Relaxed point defects in C2O4N5H6 (P-1)

Each is one defect in a periodic cell, named by the atoms that it adds and removes. Nearby atoms may have rearranged, and its site needn't be the most stable one. Unless it was free, the lattice is the bulk crystal's, which may come from another functional.

B in place of one C atom (BC15H48N40O32, charge -1), loosely relaxed in r2SCAN+rVV10:
136
Lattice="3.3149 -3.6838 -8.212 5.3021 8.8587 -3.8319 10.0676 -5.6555 3.2093" pbc="T T T"
H 10.122 -0.053 -9.241
N 13.614 -0.599 -9.06
O 12.568 0.093 -9.07
N 14.759 0.08 -9.102
N 7.526 5.382 -9.133
N 8.894 5.391 -9.051
O 17.014 0.167 -9.018
C 7.118 4.142 -8.993
O 8.102 3.245 -8.79
O 12.711 3.199 -8.807
N 11.643 3.9 -8.785
B 9.29 4.037 -8.833
N 10.508 3.281 -8.735
H 10.125 1.486 -8.557
H 6.435 0.945 -8.532
H 8.729 0.469 -8.436
N 9.781 0.498 -8.449
N 4.41 -2.218 -8.296
H 6.638 -0.62 -8.303
N 5.79 -2.264 -8.217
O 7.06 0.262 -8.209
C 3.987 -3.436 -8.142
O 8.452 -2.338 -8.091
C 6.117 -3.532 -8.031
H 10.139 0.085 -7.577
H 12.894 2.158 -7.318
H 9.725 -5.432 -6.422
N 13.234 1.738 -6.431
H 14.291 1.758 -6.425
H 7.878 -1.503 -6.284
H 12.901 0.764 -6.335
H 16.563 1.158 -6.334
N 12.57 -1.187 -6.099
O 14.83 -1.105 -6.052
N 5.406 4.049 -6.101
H 7.641 5.583 -6.063
O 11.38 -3.11 -5.981
N 11.424 -1.852 -6.045
C 13.709 -1.903 -6
O 10.382 -1.147 -6.046
C 4.978 2.827 -6.006
N 6.781 3.992 -6.001
C 15.85 -1.983 -5.86
C 7.101 2.717 -5.854
O 8.045 6.474 -5.942
O 12.809 -5.656 -5.841
H 13.223 -4.764 -5.755
N 14.035 -3.166 -5.827
O 5.971 1.928 -5.832
N 9.375 2.661 -5.755
O 9.427 3.912 -5.792
N 15.421 -3.211 -5.738
N 8.224 1.992 -5.746
O 10.412 1.95 -5.739
N 10.107 -5.826 -5.551
H 11.16 -5.776 -5.566
H 7.83 0.007 -5.588
H 12.871 2.277 -5.64
H 13.432 -6.324 -5.491
H 6.453 -1.03 -5.453
N 7.521 -0.972 -5.483
H 4.272 -0.446 -5.55
H 9.796 -6.805 -5.444
H 4.365 -2.038 -5.266
O 4.862 -1.142 -5.209
O 6.43 -3.687 -4.998
H 9.73 -5.292 -4.762
H 7.909 -1.372 -4.619
H 10.7 0.833 -4.234
H 8.961 4.836 -4.014
O 12.395 3.167 -3.778
O 13.78 0.592 -3.656
H 14.195 1.481 -3.572
H 5.746 -2.857 -3.409
N 11.084 0.428 -3.367
H 12.139 0.466 -3.398
H 10.768 -0.551 -3.261
H 14.416 -0.074 -3.327
H 5.273 5.864 -3.29
H 8.912 6.368 -3.35
H 7.551 5.339 -3.209
N 8.606 5.388 -3.226
N 10.447 -2.473 -3.067
N 3.253 2.733 -3.105
H 5.483 4.296 -3.095
C 11.572 -3.196 -2.983
N 9.29 -3.13 -2.977
O 8.264 -2.409 -2.958
O 12.703 -2.411 -3.036
C 2.828 1.512 -2.981
N 4.63 2.684 -3.027
O 5.913 5.177 -3.019
O 9.233 -4.38 -2.897
C 13.706 -3.302 -2.87
C 4.958 1.412 -2.862
O 7.274 2.626 -2.869
O 10.635 -7.002 -2.821
N 11.896 -4.469 -2.819
O 3.83 0.622 -2.811
N 6.087 0.695 -2.769
O 8.274 0.674 -2.772
N 7.233 1.376 -2.799
H 11.063 -6.125 -2.729
N 13.275 -4.521 -2.745
H 5.744 -1.339 -2.703
N 5.425 -2.312 -2.591
H 10.742 0.964 -2.562
H 4.373 -2.333 -2.53
H 2.132 -1.73 -2.497
H 8.982 5.014 -2.344
H 5.82 -2.71 -1.73
H 8.546 -0.44 -1.196
O 10.265 1.83 -0.783
C 12.579 3.052 -0.785
O 11.635 -0.705 -0.647
H 12.053 0.182 -0.551
N 12.907 1.781 -0.634
C 14.704 2.964 -0.625
N 14.284 1.74 -0.528
H 9.985 -0.803 -0.361
H 12.255 -1.372 -0.293
N 8.93 -0.837 -0.328
H 8.613 -1.814 -0.216
N 7.147 -4.44 -0.009
N 8.301 -3.773 -0.035
O 6.115 -3.726 -0.033
O 10.557 -3.718 0.004
C 9.424 -4.5 0.053
N 9.743 -5.774 0.214
C 11.554 -4.616 0.168
O 1.677 -0.637 0.239
O 6.115 -0.622 0.209
N 5.081 0.093 0.204
N 11.121 -5.834 0.288
N 3.931 -0.568 0.271
H 8.591 -0.294 0.475

B in place of one C atom (BC15H48N40O32, charge +1), loosely relaxed in r2SCAN+rVV10:
136
Lattice="3.3149 -3.6838 -8.212 5.3021 8.8587 -3.8319 10.0676 -5.6555 3.2093" pbc="T T T"
N 8.885 5.064 -9.718
N 7.493 5.187 -9.587
H 10.146 -0.197 -9.271
N 14.834 0.099 -9.224
O 17.091 0.099 -9.053
O 12.654 0.228 -9.124
C 9.238 3.908 -9.091
C 7.095 4.088 -9.05
N 10.369 3.304 -8.819
O 8.115 3.254 -8.692
H 10.15 1.312 -8.563
N 9.813 0.345 -8.463
H 8.762 0.338 -8.432
H 6.439 0.914 -8.405
H 6.686 -0.636 -8.262
O 8.445 -2.268 -8.065
O 7.089 0.242 -8.116
N 5.798 -2.305 -8.047
C 6.213 -3.722 -7.906
N 4.58 -2.215 -7.768
O 5.178 -4.485 -7.693
H 10.181 -0.067 -7.594
B 4.02 -3.609 -7.447
H 12.806 2.06 -7.293
H 16.518 1.22 -6.558
H 9.82 -5.536 -6.483
N 13.193 1.714 -6.41
H 14.246 1.768 -6.444
H 12.895 0.737 -6.259
O 8.065 6.485 -6.281
H 7.606 5.617 -6.199
N 11.415 -1.933 -6.051
H 7.983 -1.344 -6.147
N 12.56 -1.254 -6.11
O 10.371 -1.236 -6.073
O 14.817 -1.162 -6.051
O 11.374 -3.185 -5.972
C 13.694 -1.951 -5.964
N 6.741 4.043 -5.985
N 5.361 4.096 -6.043
O 10.367 1.948 -5.883
C 4.933 2.88 -5.887
O 9.426 3.935 -5.947
C 15.815 -2.027 -5.775
N 9.352 2.685 -5.848
C 7.066 2.773 -5.798
O 12.875 -5.751 -5.68
N 14.027 -3.209 -5.693
O 5.937 1.99 -5.713
N 8.191 2.047 -5.714
N 10.156 -5.898 -5.586
H 11.211 -5.862 -5.558
H 13.232 -4.834 -5.621
N 15.396 -3.239 -5.567
H 12.842 2.289 -5.634
H 9.841 -6.882 -5.47
H 7.92 0.179 -5.471
N 7.616 -0.808 -5.358
H 4.21 -0.298 -5.385
H 6.572 -0.853 -5.345
H 13.469 -6.326 -5.163
O 6.173 -3.575 -5.195
H 4.398 -1.846 -5.169
O 7.256 -5.478 -5.064
N 6.209 -4.821 -5.098
O 4.844 -0.992 -5.09
H 9.779 -5.335 -4.815
H 7.988 -1.21 -4.483
H 10.676 0.848 -4.264
H 8.847 4.716 -4.218
O 12.345 3.221 -3.927
O 13.763 0.615 -3.765
H 14.153 1.509 -3.623
H 8.929 6.186 -3.457
N 11.072 0.458 -3.398
H 12.129 0.496 -3.45
N 8.556 5.233 -3.379
H 5.253 5.843 -3.397
H 10.755 -0.517 -3.272
H 14.359 -0.034 -3.341
H 7.501 5.253 -3.304
H 5.886 -2.719 -3.2
N 9.259 -3.184 -3.06
O 8.207 -2.497 -3.108
N 10.399 -2.496 -3.058
O 9.23 -4.436 -3.004
O 12.654 -2.394 -2.96
N 3.222 2.789 -2.971
H 5.462 4.326 -2.999
O 10.577 -6.926 -2.892
C 11.536 -3.196 -2.917
N 4.601 2.728 -2.933
O 5.862 5.225 -2.934
O 8.232 0.659 -2.774
N 7.206 1.38 -2.761
C 4.921 1.454 -2.783
C 2.784 1.571 -2.845
O 7.267 2.632 -2.806
H 11.015 -6.058 -2.731
N 11.871 -4.459 -2.703
C 13.663 -3.262 -2.738
O 3.787 0.673 -2.699
N 6.045 0.726 -2.717
N 13.247 -4.484 -2.588
H 2.094 -1.676 -2.6
H 10.745 1.011 -2.596
H 4.417 -2.24 -2.478
H 5.772 -1.198 -2.533
H 8.952 4.777 -2.542
N 5.469 -2.184 -2.435
H 5.806 -2.582 -1.544
H 8.611 -0.42 -1.19
N 12.921 1.742 -0.881
O 10.251 1.909 -0.857
C 12.634 3.03 -0.938
N 10.35 3.158 -0.933
H 12.086 0.198 -0.665
N 14.29 1.653 -0.698
C 14.765 2.862 -0.65
O 11.654 -0.689 -0.625
H 10.069 -0.814 -0.392
H 8.676 -1.823 -0.252
N 9.007 -0.847 -0.341
H 12.281 -1.336 -0.246
N 7.11 -4.388 -0.076
O 6.08 -3.663 -0.052
N 8.268 -3.732 -0.059
O 6.235 -0.463 0.037
C 9.391 -4.459 0.06
O 10.517 -3.669 0.076
N 5.188 0.182 0.132
N 9.705 -5.732 0.235
N 4.06 -0.619 0.234
C 11.51 -4.558 0.295
N 11.075 -5.78 0.397
H 8.687 -0.32 0.478

B in place of one C atom (BC15H48N40O32, atomic moments summing to 0.7 μB), loosely relaxed in r2SCAN+rVV10:
136
Lattice="3.3149 -3.6838 -8.212 5.3021 8.8587 -3.8319 10.0676 -5.6555 3.2093" pbc="T T T"
H 10.125 -0.127 -9.267
O 12.565 0.116 -9.054
N 14.757 0.087 -9.113
N 7.538 5.348 -9.104
N 13.607 -0.583 -9.049
O 17.011 0.168 -9.046
C 7.125 4.073 -8.971
N 8.861 5.365 -9.016
O 8.092 3.185 -8.776
B 9.291 3.968 -8.807
N 10.501 3.262 -8.727
H 10.126 1.4 -8.576
H 8.729 0.395 -8.454
N 9.782 0.422 -8.472
H 6.445 0.888 -8.53
N 4.412 -2.22 -8.294
H 6.657 -0.664 -8.282
C 3.984 -3.441 -8.16
N 5.788 -2.269 -8.215
O 7.073 0.223 -8.188
O 8.446 -2.339 -8.051
C 6.115 -3.539 -8.031
H 10.144 0.014 -7.601
H 12.875 2.147 -7.291
H 9.731 -5.445 -6.44
N 13.225 1.753 -6.405
H 14.281 1.784 -6.409
H 7.907 -1.468 -6.267
H 12.902 0.779 -6.295
H 16.538 1.205 -6.321
N 12.595 -1.184 -6.096
N 5.392 4.053 -6.113
H 7.627 5.6 -6.059
O 11.396 -3.111 -5.973
N 11.438 -1.862 -6.037
C 13.72 -1.894 -6.002
O 10.404 -1.158 -6.028
O 14.848 -1.114 -6.042
C 4.966 2.831 -5.992
N 6.769 4.002 -6.028
O 8.049 6.486 -5.972
O 12.805 -5.682 -5.86
C 15.852 -2.009 -5.859
C 7.095 2.73 -5.854
O 9.423 3.925 -5.886
H 13.213 -4.793 -5.765
N 14.045 -3.177 -5.829
O 5.968 1.939 -5.814
O 10.41 1.968 -5.763
N 9.372 2.674 -5.793
N 15.402 -3.235 -5.738
N 8.22 2.008 -5.748
N 10.113 -5.843 -5.571
H 11.167 -5.806 -5.595
H 7.875 0.047 -5.571
H 12.861 2.301 -5.618
H 9.793 -6.82 -5.461
H 13.433 -6.347 -5.512
N 7.561 -0.932 -5.464
H 4.269 -0.387 -5.524
H 6.503 -0.975 -5.435
H 4.4 -1.951 -5.259
O 4.874 -1.079 -5.191
O 7.394 -5.6 -5.018
N 6.333 -4.922 -4.971
O 6.381 -3.663 -5.009
H 9.758 -5.303 -4.775
H 7.945 -1.334 -4.598
H 10.689 0.856 -4.21
H 8.967 4.817 -4.052
O 12.397 3.16 -3.794
O 13.771 0.598 -3.673
H 14.187 1.487 -3.583
H 12.132 0.483 -3.386
H 8.917 6.338 -3.372
H 5.772 -2.782 -3.314
H 14.398 -0.066 -3.324
N 11.077 0.445 -3.349
N 8.608 5.358 -3.259
H 5.278 5.856 -3.315
H 10.761 -0.535 -3.248
H 7.553 5.312 -3.241
N 10.439 -2.481 -3.075
N 3.25 2.745 -3.099
H 5.489 4.298 -3.082
O 9.233 -4.398 -2.952
C 11.565 -3.203 -2.983
N 9.283 -3.146 -3.015
O 8.25 -2.435 -3.004
O 12.691 -2.411 -3.031
C 2.826 1.523 -2.974
N 4.628 2.697 -3.018
O 5.912 5.182 -3.001
C 13.694 -3.301 -2.855
O 7.28 2.632 -2.863
O 10.62 -6.976 -2.837
N 11.892 -4.475 -2.814
O 3.83 0.635 -2.797
O 8.276 0.678 -2.781
C 4.956 1.427 -2.844
N 7.235 1.381 -2.793
H 11.043 -6.092 -2.745
N 13.27 -4.523 -2.733
N 6.085 0.708 -2.749
H 5.759 -1.264 -2.615
H 4.386 -2.27 -2.456
N 5.44 -2.241 -2.505
H 2.122 -1.705 -2.488
H 10.737 0.976 -2.54
H 8.984 4.969 -2.384
H 5.832 -2.645 -1.643
H 8.548 -0.467 -1.245
O 10.25 1.848 -0.753
C 12.572 3.056 -0.796
O 11.628 -0.706 -0.635
H 12.051 0.179 -0.555
N 12.901 1.786 -0.618
C 14.7 2.964 -0.645
N 14.278 1.741 -0.518
N 8.925 -0.866 -0.373
H 9.98 -0.827 -0.394
H 8.611 -1.846 -0.264
H 12.257 -1.377 -0.302
N 8.3 -3.782 -0.064
O 6.109 -3.738 -0.052
C 9.425 -4.506 0.035
N 7.146 -4.447 -0.03
O 10.553 -3.716 -0.011
N 9.748 -5.777 0.207
C 11.553 -4.61 0.167
O 1.673 -0.645 0.237
O 6.119 -0.612 0.231
N 5.08 0.093 0.228
N 11.126 -5.831 0.29
N 3.927 -0.575 0.279
H 8.574 -0.325 0.423
